Relaxed point defects in ZnMgO2 (Pna21)

Each is one defect in a periodic cell, named by the atoms that it adds and removes. Nearby atoms may have rearranged, and its site needn't be the most stable one. Unless it was free, the lattice is the bulk crystal's, which may come from another functional.

One Mg vacancy (Mg39O80Zn40, charge -2), relaxed in r2SCAN:
159
Lattice="0 12.989 0 5.644 6.4945 -10.3076 -11.288 6.4945 -5.1538" pbc="T T T"
O -2.341 12.183 -13.499
O -5.165 13.791 -13.462
O -2.323 15.388 -13.462
O -2.329 18.705 -13.483
O -5.161 20.336 -13.471
O -2.337 21.908 -13.479
O -5.17 23.527 -13.485
Zn -3.284 10.551 -12.889
Zn -6.117 12.173 -12.889
Zn -0.452 12.171 -12.9
Mg -3.302 13.796 -12.896
Mg -6.139 15.41 -12.928
Mg -0.46 15.41 -12.906
O -5.166 17.044 -12.889
Zn -3.258 17.044 -12.923
Zn -6.112 18.697 -12.923
Zn -0.447 18.682 -12.9
Mg -3.303 20.297 -12.892
Mg -6.132 21.923 -12.895
Mg -0.473 21.923 -12.892
O -0.483 8.953 -10.919
O -3.302 10.569 -10.894
O 2.317 10.565 -10.909
O -6.124 12.141 -10.901
O -0.484 12.152 -10.904
O -3.29 13.767 -10.92
O 2.337 13.772 -10.914
O -6.168 15.35 -10.908
O -0.448 15.426 -10.932
O -3.206 17.058 -10.867
O 2.363 17.056 -10.898
O -6.168 18.738 -10.867
O -0.461 18.662 -10.907
O -3.287 20.291 -10.916
O 2.321 20.267 -10.922
O -6.113 21.952 -10.926
Mg -5.169 17.046 -10.609
Zn -2.368 8.935 -10.304
Zn 3.297 8.942 -10.318
Mg -5.169 10.551 -10.297
Mg 0.474 10.552 -10.304
Mg 3.322 12.148 -10.309
Mg -7.993 12.17 -10.324
Mg -2.344 12.172 -10.308
Zn -5.184 13.78 -10.31
Zn 0.468 13.789 -10.325
Zn -8.026 15.406 -10.316
Zn -2.345 15.407 -10.331
Zn 3.308 15.398 -10.335
Mg 0.49 17.045 -10.342
Mg -8.009 18.682 -10.303
Mg -2.326 18.683 -10.319
Mg 3.323 18.683 -10.337
Zn -5.186 20.312 -10.307
Zn 0.462 20.3 -10.323
Zn -8.004 21.916 -10.317
O -5.188 17.035 -8.497
O 3.285 5.699 -8.36
O -8.007 12.199 -8.368
O 0.464 17.033 -8.371
O 0.455 7.328 -8.331
O -8.004 8.906 -8.347
O -2.359 8.926 -8.315
O 3.262 8.915 -8.316
O -5.192 10.54 -8.323
O 0.454 10.54 -8.335
O -2.362 12.182 -8.338
O 3.268 12.188 -8.336
O -5.172 13.8 -8.318
O 0.463 13.811 -8.332
O -8.017 15.408 -8.322
O -2.352 15.393 -8.334
O 3.29 15.404 -8.337
O -8.024 18.686 -8.329
O -2.358 18.703 -8.348
O -5.178 20.329 -8.312
Mg 2.325 7.301 -7.752
Mg -6.124 15.444 -7.818
Mg -0.488 15.427 -7.765
Zn -3.327 17.045 -7.834
Zn 2.357 17.046 -7.768
Zn -6.101 18.647 -7.811
Zn -0.47 18.67 -7.759
Mg -3.315 7.312 -7.739
Mg -6.158 8.934 -7.71
Mg -0.492 8.932 -7.731
Zn -8.977 10.555 -7.675
Zn -3.309 10.556 -7.719
Zn 2.357 10.552 -7.723
Zn -6.147 12.181 -7.717
Zn -0.471 12.182 -7.734
Mg -8.957 13.788 -7.731
Mg -3.309 13.796 -7.739
Mg 2.333 13.799 -7.746
Zn -8.948 17.043 -7.734
Mg -8.958 20.307 -7.722
O 2.354 4.068 -5.784
O -0.466 5.662 -5.781
O -8.916 7.265 -5.755
O -3.268 7.282 -5.773
O 2.333 7.274 -5.787
O -0.478 8.946 -5.765
O -8.702 10.559 -5.801
O -8.908 13.809 -5.761
O -3.275 13.791 -5.771
O 2.334 13.792 -5.78
O -0.462 15.443 -5.804
O -6.093 15.461 -5.823
O -3.293 17.058 -5.82
O -6.097 18.638 -5.792
O -6.067 8.913 -5.746
O -3.297 10.57 -5.728
O 2.333 10.568 -5.733
O -6.09 12.197 -5.729
O -0.477 12.164 -5.746
O -8.921 17.063 -5.742
Mg 0.492 4.057 -5.191
Mg -2.327 5.661 -5.192
Zn -10.816 7.338 -5.158
Zn -5.163 7.28 -5.174
Zn 0.456 7.296 -5.158
Zn -8.021 8.931 -5.154
Mg -5.181 10.556 -5.16
Mg 0.47 10.552 -5.151
Mg -7.991 12.179 -5.152
Mg -2.341 12.183 -5.153
Zn -10.813 13.773 -5.164
Zn -5.17 13.834 -5.174
Zn 0.457 13.816 -5.157
Zn -7.977 15.43 -5.174
Zn -2.344 15.441 -5.185
Mg -5.14 17.046 -5.185
Mg -7.956 18.666 -5.172
Zn -2.365 8.921 -5.147
Mg -10.785 17.051 -5.15
O -5.172 4.039 -3.211
O 0.472 4.046 -3.247
O -2.352 5.676 -3.234
O -5.145 7.302 -3.174
O 0.476 7.322 -3.191
O -2.349 8.907 -3.16
O -5.163 10.54 -3.183
O 0.449 10.537 -3.186
O -2.349 12.198 -3.184
O -5.152 13.832 -3.177
O 0.47 13.83 -3.182
O -2.338 15.426 -3.205
Zn -3.27 4.063 -2.587
Mg -3.274 7.273 -2.578
Mg -0.477 8.912 -2.564
Zn -3.27 10.556 -2.579
Zn -0.45 12.199 -2.564
Mg -3.279 13.823 -2.58
Mg -0.465 2.477 -2.531
Zn -0.437 5.641 -2.527
O -0.577 2.277 -0.641
O -0.566 5.846 -0.649
O -0.451 8.976 -0.601
O -0.454 12.137 -0.588

One Zn vacancy (Mg40O80Zn39, charge -2), loosely relaxed in r2SCAN:
159
Lattice="0 12.989 0 5.644 6.4945 -10.3076 -11.288 6.4945 -5.1538" pbc="T T T"
O -2.331 12.171 -13.471
O -5.173 17.055 -13.471
O -2.348 18.696 -13.489
O -5.167 20.306 -13.456
O -2.343 21.901 -13.469
O -5.173 23.5 -13.476
O -2.328 15.436 -13.449
O -5.181 13.807 -13.132
Zn -3.298 10.558 -12.886
Zn -6.108 12.188 -12.933
Zn -0.45 12.17 -12.897
Mg -3.31 13.805 -12.927
Mg -6.137 15.416 -12.925
Mg -0.467 15.438 -12.894
Zn -3.293 17.046 -12.885
Zn -6.119 18.669 -12.886
Zn -0.463 18.68 -12.881
Mg -3.304 20.298 -12.88
Mg -6.137 21.913 -12.895
Mg -0.481 21.915 -12.879
O -0.482 8.943 -10.907
O -3.3 10.56 -10.887
O 2.306 10.582 -10.894
O -6.153 12.115 -10.872
O -0.469 12.163 -10.9
O -3.246 13.79 -10.908
O 2.373 13.787 -10.911
O -0.459 15.444 -10.917
O -6.149 15.49 -10.906
O -3.299 17.078 -10.885
O 2.311 17.061 -10.888
O -6.126 18.671 -10.894
O -0.491 18.664 -10.889
O -3.296 20.284 -10.906
O 2.318 20.275 -10.911
O -6.118 21.92 -10.923
Zn -5.196 13.797 -10.47
Zn -2.366 8.932 -10.299
Zn 3.312 8.917 -10.313
Mg -5.176 10.542 -10.313
Mg 0.469 10.553 -10.306
Mg -8.003 12.163 -10.312
Mg -2.34 12.176 -10.331
Mg 3.32 12.155 -10.322
Zn 0.478 13.802 -10.336
Zn -8.014 15.429 -10.313
Zn -2.36 15.429 -10.331
Zn 3.305 15.454 -10.328
Mg -5.173 17.06 -10.316
Mg 0.467 17.056 -10.307
Mg -7.999 18.675 -10.322
Mg -2.351 18.68 -10.3
Mg 3.316 18.68 -10.3
Zn -5.19 20.297 -10.299
Zn 0.46 20.295 -10.296
Zn -8.01 21.909 -10.317
O -2.367 12.186 -8.357
O -5.187 13.814 -8.401
O -8.01 18.681 -8.364
O 3.252 5.686 -8.322
O 0.45 7.321 -8.305
O -8.006 8.918 -8.345
O -2.366 8.91 -8.309
O 3.253 8.915 -8.303
O -5.188 10.524 -8.337
O 0.438 10.535 -8.338
O -8.017 12.19 -8.337
O 3.281 12.185 -8.347
O 0.462 13.818 -8.343
O -8.009 15.409 -8.318
O -2.362 15.42 -8.333
O 3.285 15.408 -8.33
O -5.188 17.042 -8.34
O 0.439 17.038 -8.338
O -2.373 18.696 -8.329
O -5.188 20.311 -8.307
Zn -6.113 12.188 -7.778
Zn -0.478 12.185 -7.754
Mg -3.332 13.802 -7.792
Mg 2.333 13.797 -7.766
Mg -6.132 15.412 -7.771
Mg -0.498 15.421 -7.756
Mg -3.327 7.309 -7.711
Mg 2.33 7.301 -7.726
Mg -6.158 8.926 -7.704
Mg -0.499 8.929 -7.723
Zn -8.944 10.54 -7.725
Zn 2.341 10.55 -7.744
Zn -3.304 10.557 -7.736
Mg -8.956 13.8 -7.729
Zn -3.304 17.049 -7.736
Zn 2.343 17.041 -7.742
Zn -8.95 17.059 -7.731
Zn -6.146 18.674 -7.714
Zn -0.481 18.674 -7.721
Mg -8.968 20.293 -7.679
O 2.33 4.059 -5.753
O -8.669 7.296 -5.81
O -0.478 8.944 -5.758
O 2.331 10.575 -5.756
O -6.102 12.171 -5.767
O -0.471 12.172 -5.775
O -8.912 13.787 -5.756
O -3.294 13.788 -5.814
O 2.351 13.784 -5.802
O -6.098 15.429 -5.786
O -0.47 15.435 -5.796
O -0.48 5.668 -5.735
O -3.285 7.291 -5.742
O 2.333 7.288 -5.749
O -6.056 8.98 -5.742
O -8.918 10.59 -5.74
O -3.273 10.577 -5.749
O -8.916 17.049 -5.741
O -3.278 17.058 -5.748
O -6.069 18.625 -5.729
Mg 0.471 4.046 -5.161
Zn -5.202 7.312 -5.155
Mg -5.136 10.579 -5.152
Mg 0.471 10.565 -5.163
Mg -7.965 12.179 -5.158
Mg -2.329 12.197 -5.176
Zn -5.169 13.8 -5.167
Zn 0.469 13.805 -5.162
Zn -7.99 15.428 -5.159
Zn -2.348 15.408 -5.172
Mg -5.14 17.022 -5.156
Mg -2.342 5.679 -5.14
Zn 0.452 7.309 -5.133
Zn -8.01 8.92 -5.149
Zn -2.363 8.934 -5.136
Mg -10.794 10.534 -5.147
Zn -10.802 13.801 -5.144
Mg -10.798 17.069 -5.147
Mg -7.968 18.673 -5.148
O -5.164 4.027 -3.184
O 0.465 4.04 -3.205
O -2.35 5.691 -3.17
O -5.159 7.323 -3.153
O 0.472 10.539 -3.214
O -5.162 10.561 -3.179
O -2.364 12.213 -3.225
O -5.17 13.819 -3.175
O 0.474 13.816 -3.201
O -2.351 15.398 -3.199
O 0.458 7.324 -3.148
O -2.349 8.928 -3.149
Zn -3.263 4.036 -2.561
Zn -0.452 5.66 -2.552
Mg -3.291 7.308 -2.574
Mg -0.477 8.959 -2.558
Zn -3.259 10.595 -2.564
Mg -3.296 13.801 -2.571
Mg -0.476 2.415 -2.527
Zn -0.448 12.213 -2.506
O -0.583 2.642 -0.65
O -0.45 5.692 -0.572
O -0.445 8.919 -0.59
O -0.586 11.964 -0.649
